Relaxed surfaces of Zr3GeAs5 (Pm)

Miller indices refer to the conventional cell with roughly a = 6.8 Å, b = 3.7 Å, c = 27.6 Å, beta = 90.0°. A slab's termination, or an adsorbate's site, needn't be the most stable one. Unless it was free, the lattice is the bulk crystal's, which may come from another functional.

A (001) slab (20 As, 4 Ge and 12 Zr atoms), relaxed in RPBE with the first 27 atoms held:
36
Lattice="3.7239 0 0 0 6.837 0 0 0 41.7942" pbc="T T F"
Zr 0 3.403 11.045
As 1.862 5.611 11.155
Ge 0 0.68 12.109
As 1.862 2.324 12.891
As 0 4.398 13.893
Zr 1.862 6.535 14.044
Zr 1.862 3.119 15.628
As 0 0.982 15.774
As 1.862 5.796 16.751
As 0 4.131 17.541
As 1.862 2.142 18.524
Zr 0 0.003 18.622
Zr 0 3.402 20.287
As 1.862 5.611 20.407
Ge 0 0.681 21.363
As 1.862 2.33 22.135
As 0 4.393 23.138
Zr 1.862 6.531 23.312
Zr 1.862 3.112 24.854
As 0 0.975 25.021
As 1.862 5.734 26.027
Ge 0 4.08 26.818
As 1.862 2.2 27.785
Zr 0 6.827 27.856
Zr 0 3.407 29.581
As 1.862 5.614 29.649
Ge 0 0.658 30.611
As 1.862 5.806 7.433
As 0 4.196 8.093
As 1.862 2.157 9.369
Zr 0 6.824 9.406
As 1.862 2.352 31.356
Zr 1.862 6.644 32.679
As 0 4.817 33.447
Zr 1.862 2.999 33.922
As 0 1.108 34.328

A (001) slab with C added as an adsorbate (40 As, 1 C, 8 Ge and 24 Zr atoms), relaxed in RPBE with the first 64 atoms held:
73
Lattice="-7.4478 0 0 -3.7239 -6.837 0 0 0 41.7942" pbc="T T F"
As -7.448 -5.729 6.216
As -3.724 -5.729 6.216
Zr -9.31 -3.838 6.622
Zr -5.586 -3.838 6.622
As -7.448 -2.02 7.097
As -3.724 -2.02 7.097
Zr -5.586 -0.193 7.865
Zr -1.862 -0.193 7.865
As -9.31 -4.485 9.188
As -5.586 -4.485 9.188
Ge -7.448 -6.179 9.934
Ge -3.724 -6.179 9.934
As -5.586 -1.223 10.895
As -1.862 -1.223 10.895
Zr -7.448 -3.43 10.964
Zr -3.724 -3.43 10.964
Zr -7.448 -0.01 12.688
Zr -3.724 -0.01 12.688
As -9.31 -4.637 12.759
As -5.586 -4.637 12.759
Ge -7.448 -2.757 13.726
Ge -3.724 -2.757 13.726
As -5.586 -1.103 14.518
As -1.862 -1.103 14.518
As -7.448 -5.862 15.523
As -3.724 -5.862 15.523
Zr -9.31 -3.725 15.69
Zr -5.586 -3.725 15.69
Zr -5.586 -0.306 17.232
Zr -1.862 -0.306 17.232
As -7.448 -2.444 17.406
As -3.724 -2.444 17.406
As -9.31 -4.507 18.409
As -5.586 -4.507 18.409
Ge -7.448 -6.156 19.182
Ge -3.724 -6.156 19.182
As -5.586 -1.226 20.137
As -1.862 -1.226 20.137
Zr -7.448 -3.435 20.257
Zr -3.724 -3.435 20.257
Zr -7.448 -6.834 21.923
Zr -3.724 -6.834 21.923
As -9.31 -4.695 22.02
As -5.586 -4.695 22.02
As -7.448 -2.706 23.003
As -3.724 -2.706 23.003
As -5.586 -1.041 23.793
As -1.862 -1.041 23.793
As -7.448 -5.855 24.77
As -3.724 -5.855 24.77
Zr -9.31 -3.718 24.916
Zr -5.586 -3.718 24.916
Zr -5.586 -0.302 26.501
Zr -1.862 -0.302 26.501
As -7.448 -2.439 26.651
As -3.724 -2.439 26.651
As -9.31 -4.513 27.653
As -5.586 -4.513 27.653
Ge -7.448 -6.157 28.435
Ge -3.724 -6.157 28.435
As -5.586 -1.226 29.389
As -1.862 -1.226 29.389
Zr -7.448 -3.434 29.499
Zr -3.724 -3.434 29.499
As -5.586 -4.685 31.17
Zr -3.683 -0.041 31.188
Zr -0.041 -0.041 31.189
As -9.31 -4.237 31.453
C -9.31 -6.003 32.116
As -7.45 -2.559 32.558
As -3.724 -2.557 32.558
As -1.862 -0.993 33.211
As -5.585 -0.544 33.401

A (001) slab with C added as an adsorbate (40 As, 1 C, 8 Ge and 24 Zr atoms), relaxed in RPBE with the first 64 atoms held:
73
Lattice="-7.4478 0 0 -3.7239 -6.837 0 0 0 41.7942" pbc="T T F"
As -7.448 -5.729 6.216
As -3.724 -5.729 6.216
Zr -9.31 -3.838 6.622
Zr -5.586 -3.838 6.622
As -7.448 -2.02 7.097
As -3.724 -2.02 7.097
Zr -5.586 -0.193 7.865
Zr -1.862 -0.193 7.865
As -9.31 -4.485 9.188
As -5.586 -4.485 9.188
Ge -7.448 -6.179 9.934
Ge -3.724 -6.179 9.934
As -5.586 -1.223 10.895
As -1.862 -1.223 10.895
Zr -7.448 -3.43 10.964
Zr -3.724 -3.43 10.964
Zr -7.448 -0.01 12.688
Zr -3.724 -0.01 12.688
As -9.31 -4.637 12.759
As -5.586 -4.637 12.759
Ge -7.448 -2.757 13.726
Ge -3.724 -2.757 13.726
As -5.586 -1.103 14.518
As -1.862 -1.103 14.518
As -7.448 -5.862 15.523
As -3.724 -5.862 15.523
Zr -9.31 -3.725 15.69
Zr -5.586 -3.725 15.69
Zr -5.586 -0.306 17.232
Zr -1.862 -0.306 17.232
As -7.448 -2.444 17.406
As -3.724 -2.444 17.406
As -9.31 -4.507 18.409
As -5.586 -4.507 18.409
Ge -7.448 -6.156 19.182
Ge -3.724 -6.156 19.182
As -5.586 -1.226 20.137
As -1.862 -1.226 20.137
Zr -7.448 -3.435 20.257
Zr -3.724 -3.435 20.257
Zr -7.448 -6.834 21.923
Zr -3.724 -6.834 21.923
As -9.31 -4.695 22.02
As -5.586 -4.695 22.02
As -7.448 -2.706 23.003
As -3.724 -2.706 23.003
As -5.586 -1.041 23.793
As -1.862 -1.041 23.793
As -7.448 -5.855 24.77
As -3.724 -5.855 24.77
Zr -9.31 -3.718 24.916
Zr -5.586 -3.718 24.916
Zr -5.586 -0.302 26.501
Zr -1.862 -0.302 26.501
As -7.448 -2.439 26.651
As -3.724 -2.439 26.651
As -9.31 -4.513 27.653
As -5.586 -4.513 27.653
Ge -7.448 -6.157 28.435
Ge -3.724 -6.157 28.435
As -5.586 -1.226 29.389
As -1.862 -1.226 29.389
Zr -7.448 -3.434 29.499
Zr -3.724 -3.434 29.499
Zr -7.413 -6.756 31.141
As -9.348 -4.652 31.185
Zr -7.478 -0.158 31.229
As -5.589 -4.512 31.324
C -1.903 -0.881 32.372
As -7.121 -2.787 32.457
As -3.197 -2.324 32.64
As -5.42 -1.005 33.159
As -5.634 -6.062 33.375

A (001) slab (40 As, 8 Ge and 24 Zr atoms), relaxed in RPBE with the first 64 atoms held:
72
Lattice="-7.4478 0 0 -3.7239 -6.837 0 0 0 41.7942" pbc="T T F"
As -7.448 -5.729 6.216
As -3.724 -5.729 6.216
Zr -9.31 -3.838 6.622
Zr -5.586 -3.838 6.622
As -7.448 -2.02 7.097
As -3.724 -2.02 7.097
Zr -5.586 -0.193 7.865
Zr -1.862 -0.193 7.865
As -9.31 -4.485 9.188
As -5.586 -4.485 9.188
Ge -7.448 -6.179 9.934
Ge -3.724 -6.179 9.934
As -5.586 -1.223 10.895
As -1.862 -1.223 10.895
Zr -7.448 -3.43 10.964
Zr -3.724 -3.43 10.964
Zr -7.448 -0.01 12.688
Zr -3.724 -0.01 12.688
As -9.31 -4.637 12.759
As -5.586 -4.637 12.759
Ge -7.448 -2.757 13.726
Ge -3.724 -2.757 13.726
As -5.586 -1.103 14.518
As -1.862 -1.103 14.518
As -7.448 -5.862 15.523
As -3.724 -5.862 15.523
Zr -9.31 -3.725 15.69
Zr -5.586 -3.725 15.69
Zr -5.586 -0.306 17.232
Zr -1.862 -0.306 17.232
As -7.448 -2.444 17.406
As -3.724 -2.444 17.406
As -9.31 -4.507 18.409
As -5.586 -4.507 18.409
Ge -7.448 -6.156 19.182
Ge -3.724 -6.156 19.182
As -5.586 -1.226 20.137
As -1.862 -1.226 20.137
Zr -7.448 -3.435 20.257
Zr -3.724 -3.435 20.257
Zr -7.448 -6.834 21.923
Zr -3.724 -6.834 21.923
As -9.31 -4.695 22.02
As -5.586 -4.695 22.02
As -7.448 -2.706 23.003
As -3.724 -2.706 23.003
As -5.586 -1.041 23.793
As -1.862 -1.041 23.793
As -7.448 -5.855 24.77
As -3.724 -5.855 24.77
Zr -9.31 -3.718 24.916
Zr -5.586 -3.718 24.916
Zr -5.586 -0.302 26.501
Zr -1.862 -0.302 26.501
As -7.448 -2.439 26.651
As -3.724 -2.439 26.651
As -9.31 -4.513 27.653
As -5.586 -4.513 27.653
Ge -7.448 -6.157 28.435
Ge -3.724 -6.157 28.435
As -5.586 -1.226 29.389
As -1.862 -1.226 29.389
Zr -7.448 -3.434 29.499
Zr -3.724 -3.434 29.499
Zr -7.446 -0.01 31.133
Zr -3.725 -0.009 31.133
As -9.31 -4.676 31.186
As -5.586 -4.682 31.179
As -7.448 -2.63 32.442
As -3.724 -2.63 32.442
As -5.586 -1.032 33.118
As -1.862 -1.026 33.119

A (001) slab with H added as an adsorbate (40 As, 8 Ge, 1 H and 24 Zr atoms), relaxed in r2SCAN with the first 64 atoms held:
73
Lattice="-7.3753 0 0 -3.6876 -6.7725 0 0 0 41.5353" pbc="T T F"
As -7.375 -5.68 6.226
As -3.688 -5.68 6.226
Zr -9.219 -3.806 6.619
Zr -5.531 -3.806 6.619
As -7.375 -2.025 7.137
As -3.688 -2.025 7.137
Zr -5.531 -0.201 7.857
Zr -1.844 -0.201 7.857
As -9.219 -4.46 9.163
As -5.531 -4.46 9.163
Ge -7.375 -6.114 9.893
Ge -3.688 -6.114 9.893
As -5.531 -1.194 10.846
As -1.844 -1.194 10.846
Zr -7.375 -3.387 10.908
Zr -3.688 -3.387 10.908
Zr -3.688 0 12.625
Zr 0 0 12.625
As -9.219 -4.576 12.689
As -5.531 -4.576 12.689
Ge -7.375 -2.724 13.649
Ge -3.688 -2.724 13.649
As -5.531 -1.11 14.428
As -1.844 -1.11 14.428
As -7.375 -5.821 15.436
As -3.688 -5.821 15.436
Zr -9.219 -3.706 15.591
Zr -5.531 -3.706 15.591
Zr -5.531 -0.319 17.128
Zr -1.844 -0.319 17.128
As -7.375 -2.437 17.29
As -3.688 -2.437 17.29
As -9.219 -4.482 18.293
As -5.531 -4.482 18.293
Ge -7.375 -6.091 19.054
Ge -3.688 -6.091 19.054
As -5.531 -1.197 20.007
As -1.844 -1.197 20.007
Zr -7.375 -3.393 20.114
Zr -3.688 -3.393 20.114
Zr -7.375 -6.753 21.774
Zr -3.688 -6.753 21.774
As -9.219 -4.636 21.864
As -5.531 -4.636 21.864
As -7.375 -2.667 22.841
As -3.688 -2.667 22.841
As -5.531 -1.043 23.62
As -1.844 -1.043 23.62
As -7.375 -5.81 24.598
As -3.688 -5.81 24.598
Zr -9.219 -3.698 24.732
Zr -5.531 -3.698 24.732
Zr -5.531 -0.312 26.31
Zr -1.844 -0.312 26.31
As -7.375 -2.428 26.447
As -3.688 -2.428 26.447
As -9.219 -4.484 27.45
As -5.531 -4.484 27.45
Ge -7.375 -6.089 28.221
Ge -3.688 -6.089 28.221
As -5.531 -1.194 29.172
As -1.844 -1.194 29.172
Zr -7.375 -3.389 29.27
Zr -3.688 -3.389 29.27
Zr -11.007 -6.751 30.894
Zr -7.428 -6.751 30.894
As -9.221 -4.627 30.963
As -5.534 -4.614 30.968
As -7.285 -2.733 32.169
As -3.762 -2.731 32.168
As -1.839 -1.123 32.64
As -5.526 -1.041 32.834
H -1.842 -1.002 34.138

A (001) slab with H added as an adsorbate (40 As, 8 Ge, 1 H and 24 Zr atoms), relaxed in r2SCAN with the first 64 atoms held:
73
Lattice="-7.3753 0 0 -3.6876 -6.7725 0 0 0 41.5353" pbc="T T F"
As -7.375 -5.68 6.226
As -3.688 -5.68 6.226
Zr -9.219 -3.806 6.619
Zr -5.531 -3.806 6.619
As -7.375 -2.025 7.137
As -3.688 -2.025 7.137
Zr -5.531 -0.201 7.857
Zr -1.844 -0.201 7.857
As -9.219 -4.46 9.163
As -5.531 -4.46 9.163
Ge -7.375 -6.114 9.893
Ge -3.688 -6.114 9.893
As -5.531 -1.194 10.846
As -1.844 -1.194 10.846
Zr -7.375 -3.387 10.908
Zr -3.688 -3.387 10.908
Zr -3.688 0 12.625
Zr 0 0 12.625
As -9.219 -4.576 12.689
As -5.531 -4.576 12.689
Ge -7.375 -2.724 13.649
Ge -3.688 -2.724 13.649
As -5.531 -1.11 14.428
As -1.844 -1.11 14.428
As -7.375 -5.821 15.436
As -3.688 -5.821 15.436
Zr -9.219 -3.706 15.591
Zr -5.531 -3.706 15.591
Zr -5.531 -0.319 17.128
Zr -1.844 -0.319 17.128
As -7.375 -2.437 17.29
As -3.688 -2.437 17.29
As -9.219 -4.482 18.293
As -5.531 -4.482 18.293
Ge -7.375 -6.091 19.054
Ge -3.688 -6.091 19.054
As -5.531 -1.197 20.007
As -1.844 -1.197 20.007
Zr -7.375 -3.393 20.114
Zr -3.688 -3.393 20.114
Zr -7.375 -6.753 21.774
Zr -3.688 -6.753 21.774
As -9.219 -4.636 21.864
As -5.531 -4.636 21.864
As -7.375 -2.667 22.841
As -3.688 -2.667 22.841
As -5.531 -1.043 23.62
As -1.844 -1.043 23.62
As -7.375 -5.81 24.598
As -3.688 -5.81 24.598
Zr -9.219 -3.698 24.732
Zr -5.531 -3.698 24.732
Zr -5.531 -0.312 26.31
Zr -1.844 -0.312 26.31
As -7.375 -2.428 26.447
As -3.688 -2.428 26.447
As -9.219 -4.484 27.45
As -5.531 -4.484 27.45
Ge -7.375 -6.089 28.221
Ge -3.688 -6.089 28.221
As -5.531 -1.194 29.172
As -1.844 -1.194 29.172
Zr -7.375 -3.389 29.27
Zr -3.688 -3.389 29.27
Zr -7.393 -6.749 30.903
As -9.241 -4.683 30.897
Zr -7.328 -0.056 30.946
As -5.576 -4.554 30.959
As -7.033 -2.977 32.188
As -3.599 -2.494 32.252
As -5.533 -1.107 32.868
As -1.882 -0.837 32.96
H -6.59 -6.432 33.052

A (001) slab with S added as an adsorbate (40 As, 8 Ge, 1 S and 24 Zr atoms), relaxed in r2SCAN with the first 62 atoms held:
73
Lattice="-7.3753 0 0 -3.6876 -6.7725 0 0 0 41.5353" pbc="T T F"
As -5.531 -1.031 6.19
As -1.844 -1.031 6.19
As -7.375 -2.601 6.855
As -3.688 -2.601 6.855
Zr -7.375 -6.763 8.132
Zr -3.688 -6.763 8.132
As -9.219 -4.603 8.072
As -5.531 -4.603 8.072
Zr -7.375 -3.389 9.765
Zr -3.688 -3.389 9.765
As -5.531 -1.194 9.863
As -1.844 -1.194 9.863
Ge -7.375 -6.089 10.814
Ge -3.688 -6.089 10.814
As -9.219 -4.484 11.585
As -5.531 -4.484 11.585
As -7.375 -2.428 12.589
As -3.688 -2.428 12.589
Zr -5.531 -0.312 12.725
Zr -1.844 -0.312 12.725
Zr -9.219 -3.698 14.304
Zr -5.531 -3.698 14.304
As -7.375 -5.81 14.437
As -3.688 -5.81 14.437
As -5.531 -1.043 15.415
As -1.844 -1.043 15.415
As -7.375 -2.667 16.195
As -3.688 -2.667 16.195
As -9.219 -4.636 17.171
As -5.531 -4.636 17.171
Zr -7.375 -6.753 17.262
Zr -3.688 -6.753 17.262
Zr -7.375 -3.393 18.921
Zr -3.688 -3.393 18.921
As -5.531 -1.197 19.028
As -1.844 -1.197 19.028
Ge -7.375 -6.091 19.981
Ge -3.688 -6.091 19.981
As -9.219 -4.482 20.742
As -5.531 -4.482 20.742
As -7.375 -2.437 21.745
As -3.688 -2.437 21.745
Zr -5.531 -0.319 21.908
Zr -1.844 -0.319 21.908
Zr -9.219 -3.706 23.445
Zr -5.531 -3.706 23.445
As -7.375 -5.821 23.599
As -3.688 -5.821 23.599
As -5.531 -1.11 24.607
As -1.844 -1.11 24.607
Ge -7.375 -2.724 25.387
Ge -3.688 -2.724 25.387
As -9.219 -4.576 26.346
As -5.531 -4.576 26.346
Zr -3.688 0 26.41
Zr 0 0 26.41
Zr -7.375 -3.387 28.127
Zr -3.688 -3.387 28.127
As -5.531 -1.194 28.189
As -1.844 -1.194 28.189
Ge -7.375 -6.114 29.143
Ge -3.688 -6.114 29.143
As -9.219 -4.446 29.914
As -5.531 -4.446 29.914
Zr -5.549 -0.202 31.152
Zr -1.827 -0.202 31.152
As -3.688 -2.141 31.596
As -7.375 -2.073 31.963
Zr -9.257 -3.853 32.556
Zr -5.493 -3.853 32.556
As -3.688 -5.81 32.793
As -7.375 -5.738 32.804
S -3.687 -2.459 33.887

A (001) slab with S added as an adsorbate (40 As, 8 Ge, 1 S and 24 Zr atoms), relaxed in r2SCAN with the first 62 atoms held:
73
Lattice="-7.3753 0 0 -3.6876 -6.7725 0 0 0 41.5353" pbc="T T F"
As -5.531 -1.031 6.19
As -1.844 -1.031 6.19
As -7.375 -2.601 6.855
As -3.688 -2.601 6.855
Zr -7.375 -6.763 8.132
Zr -3.688 -6.763 8.132
As -9.219 -4.603 8.072
As -5.531 -4.603 8.072
Zr -7.375 -3.389 9.765
Zr -3.688 -3.389 9.765
As -5.531 -1.194 9.863
As -1.844 -1.194 9.863
Ge -7.375 -6.089 10.814
Ge -3.688 -6.089 10.814
As -9.219 -4.484 11.585
As -5.531 -4.484 11.585
As -7.375 -2.428 12.589
As -3.688 -2.428 12.589
Zr -5.531 -0.312 12.725
Zr -1.844 -0.312 12.725
Zr -9.219 -3.698 14.304
Zr -5.531 -3.698 14.304
As -7.375 -5.81 14.437
As -3.688 -5.81 14.437
As -5.531 -1.043 15.415
As -1.844 -1.043 15.415
As -7.375 -2.667 16.195
As -3.688 -2.667 16.195
As -9.219 -4.636 17.171
As -5.531 -4.636 17.171
Zr -7.375 -6.753 17.262
Zr -3.688 -6.753 17.262
Zr -7.375 -3.393 18.921
Zr -3.688 -3.393 18.921
As -5.531 -1.197 19.028
As -1.844 -1.197 19.028
Ge -7.375 -6.091 19.981
Ge -3.688 -6.091 19.981
As -9.219 -4.482 20.742
As -5.531 -4.482 20.742
As -7.375 -2.437 21.745
As -3.688 -2.437 21.745
Zr -5.531 -0.319 21.908
Zr -1.844 -0.319 21.908
Zr -9.219 -3.706 23.445
Zr -5.531 -3.706 23.445
As -7.375 -5.821 23.599
As -3.688 -5.821 23.599
As -5.531 -1.11 24.607
As -1.844 -1.11 24.607
Ge -7.375 -2.724 25.387
Ge -3.688 -2.724 25.387
As -9.219 -4.576 26.346
As -5.531 -4.576 26.346
Zr -3.688 0 26.41
Zr 0 0 26.41
Zr -7.375 -3.387 28.127
Zr -3.688 -3.387 28.127
As -5.531 -1.194 28.189
As -1.844 -1.194 28.189
Ge -7.375 -6.114 29.143
Ge -3.688 -6.114 29.143
As -9.235 -4.5 29.888
As -5.516 -4.5 29.888
As -7.376 -2.359 30.929
Zr -5.584 -0.232 31.142
Zr -1.792 -0.232 31.142
As -3.688 -1.937 32.177
Zr -9.192 -3.785 32.459
Zr -5.559 -3.785 32.459
As -3.688 -5.708 32.744
As -7.375 -6.015 33.17
S -7.377 -3.817 34.218

A (001) slab (40 As, 8 Ge and 24 Zr atoms), relaxed in r2SCAN with the first 62 atoms held:
72
Lattice="-7.3753 0 0 -3.6876 -6.7725 0 0 0 41.5353" pbc="T T F"
As -5.531 -1.031 6.19
As -1.844 -1.031 6.19
As -7.375 -2.601 6.855
As -3.688 -2.601 6.855
Zr -7.375 -6.763 8.132
Zr -3.688 -6.763 8.132
As -9.219 -4.603 8.072
As -5.531 -4.603 8.072
Zr -7.375 -3.389 9.765
Zr -3.688 -3.389 9.765
As -5.531 -1.194 9.863
As -1.844 -1.194 9.863
Ge -7.375 -6.089 10.814
Ge -3.688 -6.089 10.814
As -9.219 -4.484 11.585
As -5.531 -4.484 11.585
As -7.375 -2.428 12.589
As -3.688 -2.428 12.589
Zr -5.531 -0.312 12.725
Zr -1.844 -0.312 12.725
Zr -9.219 -3.698 14.304
Zr -5.531 -3.698 14.304
As -7.375 -5.81 14.437
As -3.688 -5.81 14.437
As -5.531 -1.043 15.415
As -1.844 -1.043 15.415
As -7.375 -2.667 16.195
As -3.688 -2.667 16.195
As -9.219 -4.636 17.171
As -5.531 -4.636 17.171
Zr -7.375 -6.753 17.262
Zr -3.688 -6.753 17.262
Zr -7.375 -3.393 18.921
Zr -3.688 -3.393 18.921
As -5.531 -1.197 19.028
As -1.844 -1.197 19.028
Ge -7.375 -6.091 19.981
Ge -3.688 -6.091 19.981
As -9.219 -4.482 20.742
As -5.531 -4.482 20.742
As -7.375 -2.437 21.745
As -3.688 -2.437 21.745
Zr -5.531 -0.319 21.908
Zr -1.844 -0.319 21.908
Zr -9.219 -3.706 23.445
Zr -5.531 -3.706 23.445
As -7.375 -5.821 23.599
As -3.688 -5.821 23.599
As -5.531 -1.11 24.607
As -1.844 -1.11 24.607
Ge -7.375 -2.724 25.387
Ge -3.688 -2.724 25.387
As -9.219 -4.576 26.346
As -5.531 -4.576 26.346
Zr -3.688 0 26.41
Zr 0 0 26.41
Zr -7.375 -3.387 28.127
Zr -3.688 -3.387 28.127
As -5.531 -1.194 28.189
As -1.844 -1.194 28.189
Ge -7.375 -6.114 29.143
Ge -3.688 -6.114 29.143
As -9.229 -4.46 29.874
As -5.522 -4.46 29.874
Zr -5.536 -0.196 31.182
Zr -1.84 -0.195 31.182
As -7.376 -2.098 31.67
As -3.688 -1.934 32.137
Zr -9.226 -3.791 32.411
Zr -5.525 -3.791 32.411
As -3.688 -5.687 32.783
As -7.375 -5.644 32.847
